Relaxed structures from a DFT study of Sn substituting for Si at the Σ11 (113)[1-10] symmetric tilt grain boundary in fluorite CoSi2

They can include metastable forms and reference structures, such as a clean host or a free molecule. Learned potentials proposed many of the starting structures, and made any amorphous part.

A periodic cell (Co60Si119Sn), relaxed in r2SCAN with the first 26 atoms held:
180
Lattice="9.3966 6.233 0 -5.638 6.233 0 0 0 24.167" pbc="T T T"
Si -1.751 3.025 0.036
Si 1.753 2.995 0.038
Si 3.632 9.229 0.038
Si 0.128 9.258 0.036
Si -3.774 4.719 1.103
Si 3.744 4.719 1.103
Si 0.012 4.784 1.135
Si 1.891 11.017 1.135
Si -1.89 6.442 1.382
Si 5.627 6.442 1.382
Si 0.009 0.153 1.489
Si 1.889 6.386 1.489
Si 1.903 6.186 22.574
Si 3.783 12.419 22.574
Si -1.891 6.326 22.694
Si 5.626 6.326 22.694
Co -0.003 2.228 22.853
Co 1.876 8.461 22.853
Si -3.765 4.527 23.04
Si 3.752 4.527 23.04
Si -0.001 4.692 23.037
Si 1.878 10.925 23.037
Co -3.831 6.83 24.094
Co 3.687 6.83 24.094
Co 0.06 6.886 24.142
Co 7.578 6.886 24.142
Co -1.873 4.112 2.029
Co 5.643 4.11 2.027
Co 1.869 4.046 2.051
Co 3.749 10.28 2.05
Si 1.882 1.769 2.283
Si -0.002 8.034 2.28
Si 3.76 8.001 2.279
Si 7.515 8.035 2.28
Si -0.014 3.497 3.284
Si 3.767 3.493 3.269
Si 1.866 9.725 3.278
Si 5.646 9.729 3.268
Co -1.876 7.448 3.446
Co 5.639 7.449 3.441
Co -0.004 1.221 3.475
Co 1.876 7.45 3.473
Si -1.88 5.209 4.045
Si 1.876 5.2 4.037
Si 5.635 5.208 4.041
Si 3.755 11.435 4.037
Si -3.755 6.891 4.714
Si -0.007 6.9 4.73
Si 3.763 6.887 4.712
Si 7.507 6.898 4.729
Co -3.76 4.643 5.239
Co 3.758 4.638 5.238
Co 1.872 10.875 5.238
Co -0.005 4.646 5.252
Si -0.011 2.34 5.541
Si -1.875 8.564 5.539
Si 1.875 8.572 5.536
Si 5.634 8.567 5.529
Si -1.888 4.079 6.428
Si 1.879 4.074 6.408
Si 5.633 4.073 6.424
Si 3.753 10.294 6.405
Co 1.873 1.76 6.717
Co 0.006 8.009 6.745
Co 3.756 7.991 6.71
Co 7.499 8.012 6.739
Si -3.776 5.749 7.234
Si 0.002 5.76 7.23
Si 3.755 5.751 7.228
Si 7.511 5.756 7.212
Si -0.015 1.207 7.915
Si 1.886 7.446 7.938
Si 5.623 7.439 7.941
Si -1.879 7.452 7.94
Co -1.893 5.203 8.498
Co 1.886 5.209 8.489
Co 5.64 5.208 8.481
Co 3.724 11.403 8.466
Si 1.891 2.918 8.635
Si -1.929 2.905 8.708
Si 0.024 9.145 8.714
Si 3.753 9.097 8.665
Si -0.034 4.601 9.582
Si -3.701 4.575 9.651
Si 3.836 4.646 9.684
Si 1.783 10.819 9.656
Co -0.068 2.378 9.938
Co 5.584 8.521 10.003
Co -1.816 8.624 9.952
Co 1.92 8.57 10.001
Si 9.141 6.287 10.377
Si 1.857 6.298 10.493
Si -1.745 6.009 10.646
Si 5.647 6.167 10.59
Co 1.871 4.039 10.77
Co 3.782 10.286 10.775
Sn 1.887 1.376 10.912
Si 3.755 7.79 10.961
Si 0.016 7.961 10.958
Si 7.477 8.02 10.98
Co 7.569 5.654 12.01
Si 0.093 3.29 12.131
Si 3.682 3.268 12.121
Co 3.702 5.611 12.062
Co 0.094 5.659 12.057
Si 5.508 9.42 12.149
Si 2.013 9.492 12.125
Co -3.75 5.482 12.297
Si 3.753 7.697 13.229
Si 7.535 7.739 13.207
Si 0.022 7.767 13.195
Si 1.878 1.405 13.372
Si 5.647 6.024 13.472
Si -1.828 6.03 13.552
Si 1.88 6.102 13.595
Si 3.739 12.292 13.601
Co 5.634 8.331 14.148
Co -1.868 8.388 14.137
Co 1.897 8.441 14.145
Co 0.005 2.195 14.157
Si -3.743 4.412 14.431
Si 0.011 4.468 14.41
Si 3.763 4.456 14.385
Si 1.874 10.708 14.399
Si -1.888 2.746 15.38
Si 1.895 2.77 15.405
Si 0.003 8.99 15.376
Si 3.776 8.981 15.392
Co -1.861 5.019 15.597
Co 1.891 5.039 15.586
Co 5.634 5.035 15.553
Co 3.753 11.252 15.606
Si 1.887 7.291 16.143
Si 0.003 1.044 16.153
Si -1.872 7.273 16.154
Si 5.639 7.271 16.171
Si -3.749 5.582 16.845
Si 0.011 5.601 16.837
Si 3.769 5.586 16.849
Si 7.509 5.593 16.829
Co 0.006 7.851 17.347
Co 1.886 1.609 17.358
Co 3.763 7.839 17.363
Co 7.519 7.841 17.356
Si 5.634 3.922 17.646
Si -1.878 3.91 17.665
Si 1.89 3.917 17.661
Si 3.764 10.141 17.665
Si 0.005 2.187 18.527
Si -1.871 8.415 18.537
Si 1.882 8.422 18.527
Si 5.643 8.416 18.54
Co 0.009 4.496 18.83
Co 1.877 10.729 18.826
Co -3.755 4.48 18.866
Co 3.764 4.48 18.864
Si -3.763 6.736 19.347
Si 0.01 6.741 19.341
Si 7.526 6.738 19.348
Si 3.753 6.735 19.35
Si -1.869 5.052 20.048
Si 1.881 5.053 20.049
Si 3.755 11.285 20.045
Si 5.645 5.052 20.052
Co 0.002 1.066 20.598
Co -1.874 7.289 20.597
Co 1.88 7.301 20.597
Co 5.641 7.29 20.598
Si 3.766 3.344 20.833
Si -0.005 3.381 20.77
Si 1.871 9.616 20.769
Si 5.644 9.577 20.835
Si 1.953 1.623 21.77
Si -0.079 7.877 21.789
Si 3.832 7.856 21.772
Si 7.438 7.877 21.79
Co 1.851 3.906 22.087
Co -1.854 3.959 22.1
Co 5.662 3.958 22.101
Co 3.729 10.14 22.085

A periodic cell (Co60Si119Sn), relaxed in r2SCAN with the first 26 atoms held:
180
Lattice="9.3966 6.233 0 -5.638 6.233 0 0 0 24.167" pbc="T T T"
Si -1.751 3.025 0.036
Si 1.753 2.995 0.038
Si 3.632 9.229 0.038
Si 0.128 9.258 0.036
Si -3.774 4.719 1.103
Si 3.744 4.719 1.103
Si 0.012 4.784 1.135
Si 1.891 11.017 1.135
Si -1.89 6.442 1.382
Si 5.627 6.442 1.382
Si 0.009 0.153 1.489
Si 1.889 6.386 1.489
Si 1.903 6.186 22.574
Si 3.783 12.419 22.574
Si -1.891 6.326 22.694
Si 5.626 6.326 22.694
Co -0.003 2.228 22.853
Co 1.876 8.461 22.853
Si -3.765 4.527 23.04
Si 3.752 4.527 23.04
Si -0.001 4.692 23.037
Si 1.878 10.925 23.037
Co -3.831 6.83 24.094
Co 3.687 6.83 24.094
Co 0.06 6.886 24.142
Co 7.578 6.886 24.142
Co -1.873 4.111 2.026
Co 5.644 4.112 2.028
Co 1.869 4.048 2.051
Co 3.749 10.28 2.05
Si 1.884 1.77 2.281
Si -0.001 8.036 2.278
Si 3.761 8.002 2.281
Si 7.517 8.035 2.28
Si -0.013 3.497 3.282
Si 3.768 3.495 3.266
Si 1.867 9.73 3.281
Si 5.649 9.728 3.266
Co 5.643 7.45 3.444
Co -1.874 7.451 3.444
Co -0.001 1.222 3.474
Co 1.876 7.456 3.475
Si -1.875 5.212 4.039
Si 1.875 5.205 4.035
Si 5.639 5.211 4.042
Si 3.76 11.437 4.035
Si -3.751 6.893 4.713
Si -0.006 6.905 4.736
Si 3.764 6.892 4.712
Si 7.512 6.906 4.734
Co -3.753 4.643 5.232
Co 3.756 4.643 5.232
Co -0.003 4.651 5.245
Co 1.881 10.884 5.242
Si -0.001 2.345 5.539
Si -1.872 8.571 5.532
Si 1.873 8.578 5.541
Si 5.644 8.57 5.531
Si -1.881 4.085 6.425
Si 1.877 4.075 6.41
Si 5.635 4.075 6.41
Si 3.763 10.304 6.401
Co 1.885 1.769 6.71
Co 3.756 7.999 6.708
Co 7.519 8.021 6.747
Co -0.003 8.017 6.753
Si -3.753 5.761 7.217
Si 0.004 5.764 7.229
Si 3.74 5.759 7.22
Si 7.532 5.764 7.225
Si 0.008 1.22 7.928
Si -1.883 7.457 7.948
Si 1.883 7.455 7.94
Si 5.632 7.454 7.929
Co 5.63 5.212 8.443
Co -1.878 5.223 8.484
Co 1.869 5.203 8.479
Co 3.78 11.432 8.461
Si 3.763 9.122 8.648
Si -1.879 2.932 8.715
Si 1.896 2.89 8.651
Si -0.013 9.165 8.723
Si 1.82 10.898 9.618
Si -3.67 4.637 9.674
Si 3.828 4.634 9.654
Si -0.077 4.66 9.663
Co 0.042 2.382 9.96
Co -1.903 8.556 10.006
Co 1.898 8.626 9.971
Co 5.615 8.562 9.982
Si 0.014 0.106 10.407
Si 1.831 6.34 10.439
Si 5.653 6.234 10.465
Si -1.865 6.191 10.59
Co 1.865 4.031 10.737
Co 3.778 10.27 10.732
Si 1.881 1.593 10.945
Si 3.747 7.834 10.911
Si 7.538 7.984 10.908
Si 0.01 8.01 10.959
Co 7.689 5.721 11.791
Co 3.574 5.654 11.871
Co -3.816 5.616 12.033
Co 0.063 5.657 11.994
Si 0.116 3.272 12.105
Si 3.591 3.267 12.126
Si 2.026 9.547 12.121
Si 5.526 9.486 12.096
Si 7.562 7.846 13.147
Si 1.856 1.455 13.212
Si 0.014 7.751 13.184
Si 3.722 7.764 13.184
Sn 5.664 5.899 13.343
Si -1.871 6.038 13.445
Si 3.716 12.329 13.548
Si 1.889 6.091 13.559
Co 0.016 2.222 14.136
Co -1.894 8.354 14.116
Co 1.884 8.426 14.146
Co 5.633 8.433 14.107
Si -3.76 4.479 14.36
Si -0.002 4.496 14.367
Si 3.727 4.34 14.547
Si 1.906 10.592 14.607
Si 1.873 2.739 15.389
Si -1.889 2.762 15.363
Si -0.016 8.938 15.393
Si 3.792 8.979 15.389
Co -1.883 5.044 15.531
Co 1.875 5.033 15.579
Co 3.772 11.283 15.577
Co 5.627 4.976 15.668
Si 0 1.064 16.133
Si 1.881 7.278 16.145
Si 5.638 7.28 16.144
Si -1.885 7.273 16.152
Si -3.747 5.59 16.839
Si -0.012 5.587 16.814
Si 3.753 5.593 16.882
Si 7.52 5.612 16.864
Co 7.518 7.859 17.339
Co 1.88 1.611 17.356
Co -0.003 7.825 17.359
Co 3.759 7.849 17.355
Si -1.886 3.929 17.632
Si 1.88 3.913 17.656
Si 5.63 3.89 17.694
Si 3.768 10.154 17.653
Si -0.001 2.188 18.523
Si -1.88 8.41 18.541
Si 1.878 8.417 18.528
Si 5.642 8.416 18.531
Co -0.005 4.496 18.819
Co 1.887 10.725 18.837
Co -3.754 4.482 18.857
Co 3.75 4.474 18.879
Si -3.767 6.738 19.345
Si 3.752 6.736 19.346
Si 7.524 6.742 19.338
Si 0.006 6.735 19.354
Si -1.874 5.051 20.047
Si 1.868 5.051 20.048
Si 3.76 11.287 20.047
Si 5.644 5.053 20.053
Co -0.001 1.069 20.595
Co -1.879 7.286 20.601
Co 1.879 7.298 20.599
Co 5.642 7.29 20.594
Si 3.761 3.339 20.841
Si -0.009 3.383 20.765
Si 1.874 9.612 20.773
Si 5.645 9.579 20.829
Si 1.95 1.623 21.771
Si -0.08 7.877 21.789
Si 3.832 7.856 21.769
Si 7.437 7.878 21.789
Co 1.848 3.907 22.087
Co -1.854 3.959 22.099
Co 5.662 3.958 22.102
Co 3.731 10.14 22.086

A periodic cell (Co60Si119Sn), relaxed in r2SCAN with the first 26 atoms held:
180
Lattice="9.3966 6.233 0 -5.638 6.233 0 0 0 24.167" pbc="T T T"
Si -1.751 3.025 0.036
Si 1.753 2.995 0.038
Si 3.632 9.229 0.038
Si 0.128 9.258 0.036
Si -3.774 4.719 1.103
Si 3.744 4.719 1.103
Si 0.012 4.784 1.135
Si 1.891 11.017 1.135
Si -1.89 6.442 1.382
Si 5.627 6.442 1.382
Si 0.009 0.153 1.489
Si 1.889 6.386 1.489
Si 1.903 6.186 22.574
Si 3.783 12.419 22.574
Si -1.891 6.326 22.694
Si 5.626 6.326 22.694
Co -0.003 2.228 22.853
Co 1.876 8.461 22.853
Si -3.765 4.527 23.04
Si 3.752 4.527 23.04
Si -0.001 4.692 23.037
Si 1.878 10.925 23.037
Co -3.831 6.83 24.094
Co 3.687 6.83 24.094
Co 0.06 6.886 24.142
Co 7.578 6.886 24.142
Co 1.868 4.044 2.049
Co -1.873 4.109 2.028
Co 5.644 4.108 2.026
Co 3.75 10.278 2.049
Si 1.88 1.766 2.283
Si -0.002 8.032 2.281
Si 3.762 8 2.284
Si 7.515 8.032 2.281
Si -0.014 3.489 3.282
Si 3.766 3.483 3.26
Si 1.869 9.718 3.275
Si 5.648 9.723 3.27
Co -1.877 7.441 3.442
Co 5.643 7.445 3.45
Co -0.005 1.214 3.478
Co 1.877 7.445 3.475
Si -1.88 5.2 4.045
Si 1.87 5.193 4.036
Si 5.639 5.202 4.041
Si 3.763 11.427 4.037
Si -3.755 6.881 4.714
Si -0.008 6.886 4.724
Si 3.765 6.88 4.714
Si 7.51 6.893 4.738
Co -3.754 4.632 5.242
Co -0.009 4.634 5.248
Co 3.751 4.625 5.224
Co 1.883 10.865 5.234
Si -0.008 2.331 5.546
Si -1.878 8.553 5.532
Si 1.874 8.561 5.541
Si 5.643 8.559 5.543
Si 5.633 4.037 6.384
Si -1.885 4.068 6.438
Si 1.873 4.054 6.409
Si 3.763 10.293 6.412
Co 1.877 1.751 6.713
Co -0.005 7.979 6.739
Co 3.756 7.986 6.719
Co 7.515 8.007 6.762
Si -3.759 5.743 7.233
Si -0.002 5.733 7.238
Si 3.741 5.741 7.202
Si 7.533 5.753 7.198
Si 0.002 1.204 7.946
Si -1.892 7.421 7.937
Si 1.882 7.416 7.934
Si 5.632 7.428 7.949
Co 5.634 5.132 8.395
Co -1.881 5.199 8.504
Co 1.863 5.173 8.484
Co 3.774 11.426 8.484
Si 1.87 2.85 8.666
Si -1.889 2.911 8.732
Si -0.013 9.083 8.709
Si 3.783 9.091 8.667
Si 1.868 10.739 9.447
Si 3.777 4.498 9.505
Si -3.689 4.642 9.701
Si -0.07 4.635 9.679
Co 0.031 2.35 9.995
Co -1.912 8.5 10.001
Co 1.903 8.556 9.979
Co 5.61 8.6 10.017
Si -0.067 0.076 10.508
Si 1.874 6.289 10.499
Si -1.867 6.155 10.621
Sn 5.671 6.04 10.726
Co 1.889 4.029 10.765
Co 3.735 10.286 10.769
Si 1.871 1.549 10.95
Si 3.73 7.861 10.987
Si 0.005 7.955 10.959
Si 7.543 8.077 10.998
Co 0.066 5.667 12.02
Si 3.606 3.23 12.132
Si 0.137 3.281 12.135
Co -3.822 5.625 12.072
Si 2.015 9.505 12.146
Si 5.493 9.5 12.136
Co 3.594 5.591 12.231
Co 7.696 5.646 12.243
Si 1.871 1.497 13.224
Si 0.015 7.792 13.195
Si 7.545 7.782 13.226
Si 3.733 7.716 13.252
Si -1.87 6.056 13.476
Si 1.838 6.131 13.642
Si 5.649 6.085 13.602
Si 3.79 12.372 13.663
Co -1.885 8.378 14.13
Co 5.627 8.41 14.131
Co 0.025 2.243 14.165
Co 1.879 8.458 14.172
Si -3.756 4.477 14.397
Si -0.003 4.512 14.394
Si 3.749 4.46 14.407
Si 1.894 10.737 14.419
Si -1.886 2.78 15.376
Si 1.904 2.778 15.397
Si -0.017 9.008 15.38
Si 3.766 9.014 15.397
Co 1.873 5.049 15.617
Co 5.63 5.043 15.597
Co -1.882 5.059 15.554
Co 3.781 11.286 15.627
Si 0.005 1.076 16.151
Si -1.879 7.298 16.156
Si 1.881 7.303 16.157
Si 5.636 7.296 16.151
Si -0.013 5.614 16.835
Si 7.517 5.614 16.834
Si -3.738 5.604 16.863
Si 3.76 5.6 16.86
Co 7.516 7.867 17.346
Co 1.886 1.624 17.363
Co -0.002 7.861 17.354
Co 3.762 7.855 17.362
Si -1.884 3.938 17.647
Si 1.883 3.925 17.668
Si 5.632 3.929 17.665
Si 3.769 10.156 17.67
Si 0 2.199 18.528
Si -1.875 8.427 18.543
Si 1.88 8.432 18.529
Si 5.643 8.425 18.541
Co -0.004 4.507 18.828
Co 1.882 10.74 18.83
Co -3.75 4.488 18.872
Co 3.758 4.488 18.873
Si -3.765 6.745 19.349
Si 0.007 6.749 19.345
Si 3.752 6.744 19.348
Si 7.525 6.751 19.339
Si 1.872 5.059 20.049
Si 3.757 11.292 20.049
Si -1.871 5.059 20.056
Si 5.646 5.059 20.052
Co 0 1.072 20.597
Co -1.876 7.294 20.599
Co 1.88 7.306 20.597
Co 5.642 7.293 20.598
Si 3.764 3.348 20.837
Si -0.008 3.388 20.769
Si 1.873 9.621 20.77
Si 5.645 9.58 20.836
Si 1.952 1.625 21.773
Si -0.08 7.88 21.79
Si 3.832 7.858 21.772
Si 7.438 7.879 21.79
Co 1.849 3.908 22.086
Co -1.854 3.959 22.102
Co 5.663 3.96 22.1
Co 3.73 10.141 22.086

A slab (Co60Si119Sn, net moment 1.2 μB), relaxed in r2SCAN with the first 26 atoms held:
180
Lattice="9.3966 6.233 0 -5.638 6.233 0 0 0 36.9" pbc="T T F"
Si 1.898 6.158 16.86
Si 3.777 12.391 16.86
Si -1.894 6.297 16.988
Si 5.623 6.297 16.988
Co -0.006 2.196 17.152
Co 1.874 8.429 17.152
Si -3.769 4.502 17.34
Si 3.748 4.502 17.34
Si -0.004 4.662 17.339
Si 1.875 10.895 17.339
Co -3.834 6.801 18.39
Co 3.683 6.801 18.39
Co 0.057 6.857 18.439
Co 7.574 6.857 18.439
Si -1.757 2.994 18.504
Si 1.75 2.966 18.503
Si 0.123 9.226 18.504
Si 3.63 9.199 18.503
Si -3.775 4.689 19.567
Si 3.742 4.689 19.567
Si 0.009 4.753 19.599
Si 1.889 10.986 19.599
Si -1.894 6.41 19.857
Si 5.624 6.41 19.857
Si 0.006 0.122 19.954
Si 1.886 6.355 19.954
Si -0.046 3.308 6.503
Si 1.833 9.541 6.502
Co 0.043 5.593 6.836
Co 7.559 5.593 6.836
Si 0.107 7.9 7.225
Si 7.625 7.901 7.226
Si 1.733 1.737 7.258
Si 3.613 7.971 7.258
Si -1.784 6.137 7.972
Si 5.733 6.137 7.973
Si -5.605 6.228 7.971
Si 1.913 6.227 7.971
Co -1.922 8.365 8.243
Co 5.595 8.364 8.243
Co -0.018 2.237 8.616
Co 1.861 8.47 8.614
Si -3.781 4.382 8.699
Si 3.737 4.382 8.698
Si 0.026 4.478 8.77
Si 1.905 10.71 8.771
Si -1.976 2.722 9.588
Si 1.931 2.734 9.623
Si -0.096 8.955 9.588
Si 3.809 8.967 9.623
Co -1.923 5.003 9.905
Co 1.917 5.003 9.946
Co 5.595 5.003 9.905
Co 3.797 11.236 9.946
Si -1.897 7.275 10.334
Si 5.62 7.275 10.335
Si -0.006 0.995 10.457
Si 1.873 7.228 10.456
Si -0.017 5.571 11.12
Si 7.501 5.571 11.12
Si -3.75 5.572 11.176
Si 3.767 5.572 11.176
Co 1.9 1.593 11.616
Co -0.039 7.818 11.598
Co 3.779 7.826 11.616
Co 7.478 7.818 11.598
Si -1.896 3.873 11.955
Si 1.89 3.88 11.966
Si 5.622 3.873 11.955
Si 3.769 10.113 11.966
Si -0.014 2.16 12.794
Si -1.883 8.397 12.834
Si 1.866 8.393 12.794
Si 5.634 8.397 12.834
Co -0.008 4.466 13.11
Co 1.871 10.7 13.11
Co -3.758 4.452 13.177
Co 3.759 4.452 13.177
Si -3.767 6.714 13.621
Si 0 6.715 13.613
Si 3.751 6.714 13.621
Si 7.517 6.715 13.613
Si -1.875 5.024 14.346
Si 1.865 5.026 14.338
Si 5.642 5.024 14.346
Si 3.744 11.259 14.338
Co -0.007 1.048 14.874
Co -1.88 7.261 14.885
Co 1.873 7.281 14.874
Co 5.638 7.261 14.885
Si 3.762 3.315 15.136
Si -0.011 3.357 15.059
Si 5.642 9.548 15.136
Si 1.869 9.59 15.059
Si 1.946 1.595 16.057
Si 3.825 7.828 16.057
Si -0.081 7.85 16.075
Si 7.436 7.85 16.075
Co -1.856 3.929 16.399
Co 1.845 3.879 16.38
Co 5.661 3.929 16.399
Co 3.724 10.113 16.381
Co 1.869 4.015 20.517
Co -1.876 4.079 20.499
Co 5.641 4.079 20.498
Co 3.748 10.249 20.518
Si 1.879 1.737 20.759
Si -0.006 8 20.757
Si 3.757 7.971 20.76
Si 7.513 7.999 20.758
Si -0.012 3.451 21.744
Si 3.764 3.46 21.745
Si 1.866 9.687 21.747
Si 5.644 9.691 21.742
Co -1.882 7.415 21.93
Co 1.874 7.414 21.95
Co 5.637 7.414 21.929
Co -0.001 1.18 21.951
Si -1.887 5.173 22.521
Si 1.879 5.165 22.509
Si 5.631 5.171 22.52
Si 3.755 11.397 22.51
Si 3.76 6.848 23.2
Si -3.756 6.851 23.211
Si -0.008 6.864 23.225
Si 7.512 6.859 23.218
Co -3.765 4.592 23.72
Co 0 4.6 23.7
Co 3.755 4.596 23.723
Co 1.875 10.834 23.707
Si -0.003 2.3 24.016
Si -1.891 8.522 24.029
Si 1.866 8.534 24.014
Si 5.628 8.52 24.027
Si -1.874 4.022 24.881
Si 1.871 4.011 24.886
Si 5.64 4.033 24.898
Si 3.748 10.244 24.883
Co 1.854 1.708 25.237
Co 3.726 7.935 25.218
Co 0.004 7.983 25.243
Co 7.531 7.97 25.234
Si -3.77 5.707 25.704
Si 0.028 5.734 25.669
Si 3.746 5.701 25.717
Si 7.543 5.725 25.68
Si -1.881 7.42 26.445
Si 5.634 7.407 26.415
Si -0.02 1.172 26.504
Si 1.858 7.403 26.491
Co 1.834 5.13 26.933
Co -1.82 5.172 26.891
Co 5.694 5.178 26.923
Co 3.722 11.366 26.94
Si 1.829 2.826 27.186
Si -1.871 2.871 27.225
Si 0.007 9.117 27.237
Si 3.704 9.066 27.159
Si -3.685 4.611 28.002
Si 3.822 4.603 28.033
Si -0.066 4.549 28.153
Si 1.818 10.785 28.162
Co 5.581 8.606 28.329
Co -1.915 8.589 28.387
Co -0.041 2.299 28.576
Co 1.865 8.54 28.553
Si 0.013 0.063 28.93
Si -1.881 6.307 28.916
Si 1.838 6.292 28.925
Si 5.651 6.336 28.953
Co 1.9 3.972 29.209
Co 3.794 10.2 29.218
Si -0.078 7.951 29.508
Si 7.393 8.039 29.569
Si 1.914 1.692 29.668
Si 3.801 7.947 29.651
Co -3.764 5.677 29.959
Co 3.722 5.74 29.95
Si 5.804 9.732 30.414
Sn 3.936 3.44 30.97

A slab (Co60Si119Sn, net moment 1.2 μB), relaxed in r2SCAN with the first 26 atoms held:
180
Lattice="9.3966 6.233 0 -5.638 6.233 0 0 0 36.9" pbc="T T F"
Si 1.898 6.158 16.86
Si 3.777 12.391 16.86
Si -1.894 6.297 16.988
Si 5.623 6.297 16.988
Co -0.006 2.196 17.152
Co 1.874 8.429 17.152
Si -3.769 4.502 17.34
Si 3.748 4.502 17.34
Si -0.004 4.662 17.339
Si 1.875 10.895 17.339
Co -3.834 6.801 18.39
Co 3.683 6.801 18.39
Co 0.057 6.857 18.439
Co 7.574 6.857 18.439
Si -1.757 2.994 18.504
Si 1.75 2.966 18.503
Si 0.123 9.226 18.504
Si 3.63 9.199 18.503
Si -3.775 4.689 19.567
Si 3.742 4.689 19.567
Si 0.009 4.753 19.599
Si 1.889 10.986 19.599
Si -1.894 6.41 19.857
Si 5.624 6.41 19.857
Si 0.006 0.122 19.954
Si 1.886 6.355 19.954
Sn 1.671 9.822 6.037
Si 0.126 3.347 6.484
Co 0.068 5.605 6.843
Co 7.324 5.943 6.99
Si -1.652 1.904 7.139
Si 1.742 1.692 7.298
Si 0.029 7.856 7.281
Si 3.706 7.927 7.288
Si -0.018 0.046 7.949
Si 5.391 5.999 7.973
Si -1.799 6.147 7.968
Si 1.887 6.21 8.006
Co 5.703 8.273 8.18
Co -1.923 8.375 8.307
Co 1.904 8.485 8.435
Co 0.012 2.306 8.654
Si -3.756 4.318 8.681
Si 3.725 4.381 8.746
Si 1.844 10.758 8.746
Si 0.024 4.519 8.777
Si -1.956 2.714 9.609
Si -0.035 8.964 9.588
Si 3.827 8.957 9.582
Si 1.946 2.75 9.662
Co -1.936 4.993 9.91
Co 3.813 11.22 9.874
Co 1.902 5.039 9.966
Co 5.583 4.986 9.999
Si 5.631 7.257 10.335
Si 0.003 0.99 10.441
Si -1.886 7.27 10.353
Si 1.876 7.304 10.392
Si -0.024 5.58 11.132
Si 7.521 5.553 11.11
Si -3.763 5.574 11.167
Si 3.747 5.581 11.203
Co 1.901 1.587 11.63
Co -0.021 7.818 11.594
Co 3.776 7.845 11.585
Co 7.487 7.802 11.599
Si 3.766 10.126 11.937
Si -1.897 3.867 11.958
Si 1.891 3.88 11.983
Si 5.623 3.857 11.991
Si -0.012 2.155 12.798
Si -1.875 8.396 12.833
Si 1.876 8.394 12.789
Si 5.633 8.39 12.822
Co -0.011 4.462 13.114
Co 1.884 10.701 13.114
Co -3.764 4.45 13.165
Co 3.754 4.453 13.195
Si -3.764 6.71 13.627
Si 0.002 6.716 13.608
Si 3.753 6.725 13.603
Si 7.517 6.714 13.618
Si -1.879 5.023 14.343
Si 1.861 5.03 14.342
Si 5.647 5.027 14.348
Si 3.75 11.259 14.338
Co -0.007 1.047 14.877
Co -1.877 7.259 14.886
Co 1.876 7.282 14.873
Co 5.637 7.264 14.884
Si 3.762 3.31 15.144
Si -0.013 3.355 15.062
Si 5.64 9.549 15.13
Si 1.871 9.589 15.059
Si 1.947 1.595 16.058
Si -0.08 7.849 16.076
Si 3.825 7.828 16.056
Si 7.434 7.851 16.076
Co -1.857 3.93 16.398
Co 1.844 3.88 16.382
Co 5.662 3.929 16.4
Co 3.724 10.113 16.381
Co 1.869 4.016 20.518
Co -1.876 4.078 20.499
Co 5.641 4.078 20.499
Co 3.748 10.249 20.518
Si 1.879 1.738 20.76
Si -0.006 8 20.758
Si 3.758 7.971 20.759
Si 7.512 7.999 20.758
Si -0.013 3.453 21.746
Si 3.764 3.459 21.744
Si 1.867 9.686 21.745
Si 5.643 9.692 21.745
Co -0.003 1.18 21.95
Co -1.881 7.415 21.931
Co 1.876 7.413 21.95
Co 5.636 7.415 21.93
Si -1.888 5.171 22.52
Si 1.877 5.164 22.509
Si 5.63 5.171 22.521
Si 3.756 11.396 22.509
Si -3.757 6.849 23.204
Si 3.76 6.848 23.203
Si -0.006 6.861 23.221
Si 7.511 6.861 23.221
Co -3.765 4.593 23.724
Co -0.001 4.602 23.704
Co 3.753 4.593 23.724
Co 1.878 10.835 23.704
Si -0.01 2.302 24.013
Si -1.891 8.521 24.03
Si 1.87 8.535 24.013
Si 5.626 8.521 24.03
Si -1.874 4.027 24.89
Si 1.869 4.009 24.887
Si 5.643 4.028 24.89
Si 3.748 10.242 24.887
Co 1.843 1.705 25.225
Co 3.723 7.938 25.224
Co 0.012 7.976 25.238
Co 7.529 7.976 25.238
Si -3.77 5.705 25.711
Si 0.033 5.728 25.675
Si 3.747 5.705 25.711
Si 7.55 5.728 25.675
Si -1.886 7.408 26.418
Si 5.631 7.408 26.418
Si -0.024 1.167 26.505
Si 1.855 7.4 26.505
Co 1.842 5.126 26.946
Co -1.815 5.177 26.904
Co 5.702 5.177 26.904
Co 3.721 11.359 26.947
Si 1.808 2.824 27.176
Si -1.876 2.875 27.232
Si 0.004 9.108 27.232
Si 3.688 9.057 27.176
Si -3.681 4.613 28.012
Si 3.836 4.613 28.012
Si -0.068 4.551 28.167
Si 1.812 10.784 28.167
Co -1.944 8.599 28.337
Co 5.573 8.599 28.338
Co -0.043 2.299 28.575
Co 1.837 8.532 28.575
Si 0.01 0.061 28.933
Si -1.862 6.331 28.938
Si 1.89 6.294 28.933
Si 5.655 6.331 28.938
Co 1.913 3.967 29.229
Co 3.792 10.201 29.23
Si -0.124 8.047 29.569
Si 7.393 8.047 29.57
Si 1.911 1.695 29.65
Si 3.79 7.928 29.65
Co -3.761 5.688 29.964
Co 3.756 5.687 29.964
Si 3.922 3.505 30.415
Si 5.802 9.738 30.415
